Relaxed structures from a DFT study of Ir on Ni's site in Ni (Fm-3m)

They can include metastable forms and reference structures, such as a clean host or a free molecule. Learned potentials proposed many of the starting structures, and made any amorphous part.

A periodic cell (IrNi107, net moment 73.9 μB), relaxed in RPBE:
108
Lattice="0 -10.6589 0 -10.6589 0 0 0 0 -10.6589" pbc="T T T"
Ni -7.094 -8.883 -8.887
Ni -3.572 -8.882 -8.888
Ir -0.004 -8.883 -8.888
Ni -8.868 -7.086 -8.888
Ni -5.333 -7.103 -8.888
Ni -1.8 -7.086 -8.887
Ni -7.101 -5.321 -8.887
Ni -3.566 -5.32 -8.888
Ni -0.004 -5.313 -8.888
Ni -8.883 -3.553 -8.888
Ni -5.334 -3.553 -8.889
Ni -1.785 -3.553 -8.888
Ni -7.1 -1.786 -8.889
Ni -3.566 -1.786 -8.888
Ni -0.004 -1.793 -8.888
Ni -8.867 -0.021 -8.888
Ni -5.332 -0.004 -8.889
Ni -1.8 -0.021 -8.887
Ni -8.867 -8.884 -7.092
Ni -5.332 -8.882 -7.109
Ni -1.801 -8.883 -7.092
Ni -7.104 -7.102 -7.108
Ni -3.562 -7.103 -7.108
Ni -0.005 -7.086 -7.092
Ni -8.883 -5.324 -7.108
Ni -5.334 -5.328 -7.11
Ni -1.785 -5.324 -7.108
Ni -7.108 -3.553 -7.11
Ni -3.56 -3.554 -7.11
Ni -0.004 -3.553 -7.108
Ni -8.883 -1.782 -7.108
Ni -5.334 -1.779 -7.11
Ni -1.785 -1.782 -7.108
Ni -7.104 -0.004 -7.107
Ni -3.562 -0.004 -7.107
Ni -0.004 -0.02 -7.093
Ni -7.1 -8.883 -5.326
Ni -3.566 -8.883 -5.326
Ni -0.004 -8.883 -5.319
Ni -8.883 -7.101 -5.329
Ni -5.334 -7.105 -5.334
Ni -1.785 -7.102 -5.33
Ni -7.107 -5.327 -5.333
Ni -3.56 -5.327 -5.332
Ni -0.004 -5.32 -5.326
Ni -8.884 -3.552 -5.334
Ni -5.334 -3.553 -5.334
Ni -1.783 -3.554 -5.333
Ni -7.107 -1.779 -5.333
Ni -3.561 -1.78 -5.332
Ni -0.003 -1.787 -5.325
Ni -8.882 -0.004 -5.33
Ni -5.333 -0.002 -5.333
Ni -1.785 -0.004 -5.329
Ni -8.883 -8.882 -3.559
Ni -5.334 -8.882 -3.559
Ni -1.784 -8.882 -3.559
Ni -7.108 -7.104 -3.559
Ni -3.559 -7.104 -3.559
Ni -0.003 -7.103 -3.559
Ni -8.884 -5.328 -3.559
Ni -5.334 -5.328 -3.559
Ni -1.783 -5.328 -3.559
Ni -7.108 -3.553 -3.559
Ni -3.559 -3.553 -3.559
Ni -0.004 -3.553 -3.559
Ni -8.884 -1.778 -3.558
Ni -5.334 -1.778 -3.559
Ni -1.783 -1.779 -3.558
Ni -7.108 -0.002 -3.559
Ni -3.559 -0.002 -3.559
Ni -0.004 -0.004 -3.558
Ni -7.1 -8.882 -1.791
Ni -3.566 -8.882 -1.792
Ni -0.004 -8.882 -1.798
Ni -8.882 -7.102 -1.787
Ni -5.333 -7.104 -1.784
Ni -1.784 -7.102 -1.788
Ni -7.107 -5.328 -1.785
Ni -3.56 -5.327 -1.785
Ni -0.004 -5.32 -1.792
Ni -8.885 -3.554 -1.785
Ni -5.334 -3.553 -1.784
Ni -1.782 -3.553 -1.785
Ni -7.107 -1.779 -1.785
Ni -3.56 -1.779 -1.785
Ni -0.004 -1.785 -1.791
Ni -8.882 -0.005 -1.788
Ni -5.333 -0.002 -1.784
Ni -1.784 -0.004 -1.788
Ni -8.867 -8.882 -0.025
Ni -5.333 -8.882 -0.009
Ni -1.799 -8.882 -0.027
Ni -7.105 -7.102 -0.01
Ni -3.562 -7.102 -0.01
Ni -0.003 -7.087 -0.025
Ni -8.882 -5.324 -0.009
Ni -5.334 -5.328 -0.008
Ni -1.785 -5.324 -0.01
Ni -7.108 -3.554 -0.008
Ni -3.559 -3.553 -0.008
Ni -0.004 -3.554 -0.01
Ni -8.883 -1.782 -0.01
Ni -5.333 -1.778 -0.008
Ni -1.785 -1.782 -0.011
Ni -7.104 -0.005 -0.01
Ni -3.562 -0.004 -0.011
Ni -0.003 -0.021 -0.026

A periodic cell (IrNi107, net moment 70.8 μB), relaxed in RPBE:
108
Lattice="0 -10.6589 0 -10.6589 0 0 0 0 -10.6589" pbc="T T T"
Ni -7.09 -8.882 -8.882
Ni -3.569 -8.882 -8.882
Ir 0 -8.882 -8.882
Ni -8.863 -7.086 -8.882
Ni -5.329 -7.102 -8.882
Ni -1.796 -7.086 -8.882
Ni -7.097 -5.32 -8.882
Ni -3.562 -5.32 -8.882
Ni 0 -5.313 -8.882
Ni -8.879 -3.553 -8.882
Ni -5.329 -3.553 -8.882
Ni -1.78 -3.553 -8.882
Ni -7.097 -1.786 -8.882
Ni -3.562 -1.786 -8.882
Ni 0 -1.793 -8.882
Ni -8.863 -0.02 -8.882
Ni -5.329 -0.004 -8.882
Ni -1.796 -0.02 -8.882
Ni -8.863 -8.882 -7.086
Ni -5.329 -8.882 -7.102
Ni -1.796 -8.882 -7.086
Ni -7.1 -7.102 -7.102
Ni -3.558 -7.102 -7.102
Ni 0 -7.086 -7.086
Ni -8.878 -5.324 -7.102
Ni -5.329 -5.327 -7.104
Ni -1.78 -5.324 -7.102
Ni -7.104 -3.553 -7.104
Ni -3.555 -3.553 -7.104
Ni 0 -3.553 -7.102
Ni -8.878 -1.782 -7.102
Ni -5.329 -1.779 -7.104
Ni -1.78 -1.782 -7.102
Ni -7.1 -0.004 -7.102
Ni -3.558 -0.004 -7.102
Ni 0 -0.02 -7.086
Ni -7.097 -8.882 -5.32
Ni -3.562 -8.882 -5.32
Ni 0 -8.882 -5.313
Ni -8.878 -7.102 -5.324
Ni -5.329 -7.104 -5.327
Ni -1.78 -7.102 -5.324
Ni -7.103 -5.327 -5.327
Ni -3.556 -5.327 -5.327
Ni 0 -5.32 -5.32
Ni -8.881 -3.553 -5.327
Ni -5.329 -3.553 -5.328
Ni -1.778 -3.553 -5.327
Ni -7.103 -1.779 -5.327
Ni -3.556 -1.779 -5.327
Ni 0 -1.786 -5.32
Ni -8.878 -0.004 -5.324
Ni -5.329 -0.002 -5.327
Ni -1.78 -0.004 -5.324
Ni -8.879 -8.882 -3.553
Ni -5.329 -8.882 -3.553
Ni -1.78 -8.882 -3.553
Ni -7.104 -7.104 -3.553
Ni -3.555 -7.104 -3.553
Ni 0 -7.102 -3.553
Ni -8.881 -5.327 -3.553
Ni -5.329 -5.328 -3.553
Ni -1.778 -5.327 -3.553
Ni -7.104 -3.553 -3.553
Ni -3.555 -3.553 -3.553
Ni 0 -3.553 -3.553
Ni -8.881 -1.779 -3.553
Ni -5.329 -1.778 -3.553
Ni -1.778 -1.779 -3.553
Ni -7.104 -0.002 -3.553
Ni -3.555 -0.002 -3.553
Ni 0 -0.004 -3.553
Ni -7.097 -8.882 -1.786
Ni -3.562 -8.882 -1.786
Ni 0 -8.882 -1.793
Ni -8.878 -7.102 -1.782
Ni -5.329 -7.104 -1.779
Ni -1.78 -7.102 -1.782
Ni -7.103 -5.327 -1.779
Ni -3.556 -5.327 -1.779
Ni 0 -5.32 -1.786
Ni -8.881 -3.553 -1.779
Ni -5.329 -3.553 -1.778
Ni -1.778 -3.553 -1.779
Ni -7.103 -1.779 -1.779
Ni -3.556 -1.779 -1.779
Ni 0 -1.786 -1.786
Ni -8.878 -0.004 -1.782
Ni -5.329 -0.002 -1.779
Ni -1.78 -0.004 -1.782
Ni -8.863 -8.882 -0.02
Ni -5.329 -8.882 -0.004
Ni -1.796 -8.882 -0.02
Ni -7.1 -7.102 -0.004
Ni -3.558 -7.102 -0.004
Ni 0 -7.086 -0.02
Ni -8.878 -5.324 -0.004
Ni -5.329 -5.327 -0.002
Ni -1.78 -5.324 -0.004
Ni -7.104 -3.553 -0.002
Ni -3.555 -3.553 -0.002
Ni 0 -3.553 -0.004
Ni -8.878 -1.782 -0.004
Ni -5.329 -1.779 -0.002
Ni -1.78 -1.782 -0.004
Ni -7.1 -0.004 -0.004
Ni -3.558 -0.004 -0.004
Ni 0 -0.02 -0.02

A periodic cell (IrNi107, net moment 67.5 μB), relaxed in PBEsol:
108
Lattice="0 -10.388 0 -10.388 0 0 0 0 -10.388" pbc="T T T"
Ni -6.911 -8.657 -8.657
Ni -3.477 -8.657 -8.657
Ir 0 -8.657 -8.657
Ni -8.633 -6.902 -8.657
Ni -5.194 -6.922 -8.657
Ni -1.755 -6.902 -8.657
Ni -6.916 -5.184 -8.657
Ni -3.472 -5.184 -8.657
Ni 0 -5.179 -8.657
Ni -8.653 -3.463 -8.657
Ni -5.194 -3.463 -8.657
Ni -1.735 -3.463 -8.657
Ni -6.916 -1.741 -8.657
Ni -3.472 -1.741 -8.657
Ni 0 -1.746 -8.657
Ni -8.633 -0.024 -8.657
Ni -5.194 -0.004 -8.657
Ni -1.755 -0.024 -8.657
Ni -8.633 -8.657 -6.902
Ni -5.194 -8.657 -6.922
Ni -1.755 -8.657 -6.902
Ni -6.919 -6.921 -6.921
Ni -3.469 -6.921 -6.921
Ni 0 -6.902 -6.902
Ni -8.652 -5.187 -6.921
Ni -5.194 -5.192 -6.924
Ni -1.736 -5.187 -6.921
Ni -6.923 -3.463 -6.924
Ni -3.465 -3.463 -6.924
Ni 0 -3.463 -6.922
Ni -8.652 -1.738 -6.921
Ni -5.194 -1.734 -6.924
Ni -1.736 -1.738 -6.921
Ni -6.919 -0.004 -6.921
Ni -3.469 -0.004 -6.921
Ni 0 -0.024 -6.902
Ni -6.916 -8.657 -5.184
Ni -3.472 -8.657 -5.184
Ni 0 -8.657 -5.179
Ni -8.652 -6.921 -5.187
Ni -5.194 -6.924 -5.192
Ni -1.736 -6.921 -5.187
Ni -6.923 -5.191 -5.191
Ni -3.465 -5.191 -5.191
Ni 0 -5.184 -5.184
Ni -8.655 -3.463 -5.192
Ni -5.194 -3.463 -5.192
Ni -1.733 -3.463 -5.192
Ni -6.923 -1.734 -5.191
Ni -3.465 -1.734 -5.191
Ni 0 -1.741 -5.184
Ni -8.652 -0.004 -5.187
Ni -5.194 -0.002 -5.192
Ni -1.736 -0.004 -5.187
Ni -8.653 -8.657 -3.463
Ni -5.194 -8.657 -3.463
Ni -1.735 -8.657 -3.463
Ni -6.923 -6.924 -3.463
Ni -3.465 -6.924 -3.463
Ni 0 -6.922 -3.463
Ni -8.655 -5.192 -3.463
Ni -5.194 -5.192 -3.463
Ni -1.733 -5.192 -3.463
Ni -6.924 -3.463 -3.463
Ni -3.464 -3.463 -3.463
Ni 0 -3.463 -3.463
Ni -8.655 -1.734 -3.463
Ni -5.194 -1.733 -3.463
Ni -1.733 -1.734 -3.463
Ni -6.923 -0.002 -3.463
Ni -3.465 -0.002 -3.463
Ni 0 -0.004 -3.463
Ni -6.916 -8.657 -1.741
Ni -3.472 -8.657 -1.741
Ni 0 -8.657 -1.746
Ni -8.652 -6.921 -1.738
Ni -5.194 -6.924 -1.734
Ni -1.736 -6.921 -1.738
Ni -6.923 -5.191 -1.734
Ni -3.465 -5.191 -1.734
Ni 0 -5.184 -1.741
Ni -8.655 -3.463 -1.734
Ni -5.194 -3.463 -1.733
Ni -1.733 -3.463 -1.734
Ni -6.923 -1.734 -1.734
Ni -3.465 -1.734 -1.734
Ni 0 -1.741 -1.741
Ni -8.652 -0.004 -1.738
Ni -5.194 -0.002 -1.734
Ni -1.736 -0.004 -1.738
Ni -8.633 -8.657 -0.024
Ni -5.194 -8.657 -0.004
Ni -1.755 -8.657 -0.024
Ni -6.919 -6.921 -0.004
Ni -3.469 -6.921 -0.004
Ni 0 -6.902 -0.024
Ni -8.652 -5.187 -0.004
Ni -5.194 -5.192 -0.002
Ni -1.736 -5.187 -0.004
Ni -6.923 -3.463 -0.002
Ni -3.465 -3.463 -0.002
Ni 0 -3.463 -0.004
Ni -8.652 -1.738 -0.004
Ni -5.194 -1.734 -0.002
Ni -1.736 -1.738 -0.004
Ni -6.919 -0.004 -0.004
Ni -3.469 -0.004 -0.004
Ni 0 -0.024 -0.024
